Relaxed crystal structures

VIrGe (Pnma), no spin, relaxed in r2SCAN:
{"group": "Pnma", "cell": {"a": 6.173, "b": 3.87, "c": 7.251}, "sites": [["V", "4c", 0.0284, 0.25, 0.1867], ["Ir", "4c", 0.1461, 0.25, 0.5624], ["Ge", "4c", 0.2459, 0.25, 0.8818]]}

MgPtGe (Pnma), relaxed in r2SCAN:
{"group": "Pnma", "cell": {"a": 6.658, "b": 4.177, "c": 7.412}, "sites": [["Mg", "4c", -0.0038, 0.25, 0.1892], ["Pt", "4c", 0.2049, 0.25, 0.588], ["Ge", "4c", 0.3144, 0.25, 0.9069]]}
